Relaxed surfaces of ScCu2P2 (P-3m1)

Miller indices refer to the conventional cell with roughly a = 3.8 Å, c = 6.1 Å. A slab's termination, or an adsorbate's site, needn't be the most stable one. Unless it was free, the lattice is the bulk crystal's, which may come from another functional.

A (10-11) slab (10 Cu, 10 P and 5 Sc atoms), relaxed in r2SCAN:
25
Lattice="3.8045 0 0 1.9023 6.9708 0 0 0 28.2795" pbc="T T F"
P 3.805 0.181 7.995
Cu 1.902 1.314 7.953
P 1.902 3.529 8.511
Sc 3.805 5.374 8.457
Cu 3.805 2.413 9.158
Cu 1.902 6.874 10.309
P 3.805 5.736 11.03
Sc 1.902 3.842 11.211
P 3.805 1.97 11.462
Cu 1.902 0.863 12.107
Cu 3.805 5.295 13.271
P 1.902 4.171 13.912
Sc 3.805 2.299 14.14
P 1.902 0.427 14.368
Cu 1.902 6.274 15.008
Cu 1.902 3.735 16.172
P 3.805 2.628 16.818
Sc 1.902 0.755 17.068
P 1.902 5.833 17.249
Cu 3.805 4.695 17.97
Cu 3.805 2.184 19.122
P 1.902 1.069 19.769
Sc 1.902 6.195 19.822
Cu 1.902 3.284 20.326
P 3.805 4.417 20.285

A (0001) slab (6 Cu, 6 P and 3 Sc atoms), relaxed in r2SCAN:
15
Lattice="3.8045 0 0 -1.9023 3.2948 0 0 0 31.6418" pbc="T T F"
Cu 1.902 1.098 7.739
P 0 2.197 8.057
Sc 0 0 9.672
P 1.902 1.098 11.226
Cu 0 2.197 11.916
Cu 1.902 1.098 13.597
P 0 2.197 14.272
Sc 0 0 15.821
P 1.902 1.098 17.37
Cu 0 2.197 18.045
Cu 1.902 1.098 19.726
P 0 2.197 20.416
Sc 0 0 21.97
P 1.902 1.098 23.585
Cu 0 2.197 23.903

A (10-12) slab (12 Cu, 12 P and 6 Sc atoms), relaxed in r2SCAN:
30
Lattice="3.8045 0 0 0 9.0089 0 0 0 26.8971" pbc="T T F"
P 1.902 2.368 7.443
Cu 0 1.322 7.901
Sc 0 4.137 7.915
P 1.902 5.967 8.067
Cu 0 7.05 8.351
P 0 8.915 9.625
Cu 1.902 7.639 9.921
Sc 1.902 1.817 10.083
Cu 1.902 4.962 10.177
P 0 3.65 10.486
P 1.902 6.522 11.95
Cu 0 5.267 12.209
Sc 0 8.372 12.305
Cu 0 2.496 12.464
P 1.902 1.222 12.708
P 0 4.115 14.189
Cu 1.902 2.84 14.433
Sc 1.902 5.973 14.592
Cu 1.902 0.069 14.688
P 0 7.824 14.947
P 1.902 1.687 16.411
Cu 0 0.374 16.72
Sc 0 3.519 16.815
Cu 0 6.707 16.976
P 1.902 5.43 17.272
Cu 1.902 7.295 18.546
P 0 8.378 18.83
Sc 1.902 1.199 18.982
Cu 1.902 4.014 18.996
P 0 2.968 19.454

A (10-13) slab (12 Cu, 12 P and 6 Sc atoms), relaxed in r2SCAN:
30
Lattice="3.8045 0 0 1.9023 11.6378 0 0 0 25.0623" pbc="T T F"
P 1.902 1.536 7.437
Cu 3.805 0.413 7.671
Sc 3.805 3.177 8.247
P 1.902 4.94 8.775
P 1.902 10.31 9.078
Cu 3.805 5.956 9.257
Cu 3.805 9.223 9.467
Sc 1.902 0.452 9.906
Cu 1.902 3.536 10.641
P 3.805 2.199 10.683
Cu 1.902 6.22 10.909
P 3.805 7.522 10.893
Sc 1.902 9.31 11.673
Cu 3.805 0.687 12.391
P 3.805 11.036 12.385
Cu 3.805 3.443 12.672
P 1.902 4.733 12.677
Sc 3.805 6.459 13.389
P 1.902 8.246 14.169
Cu 3.805 9.549 14.153
Cu 1.902 0.595 14.422
P 3.805 1.931 14.379
Sc 1.902 3.679 15.157
Cu 1.902 6.545 15.595
Cu 1.902 9.813 15.805
P 3.805 5.458 15.984
P 3.805 10.829 16.287
Sc 3.805 0.954 16.815
Cu 3.805 3.718 17.392
P 1.902 2.594 17.625
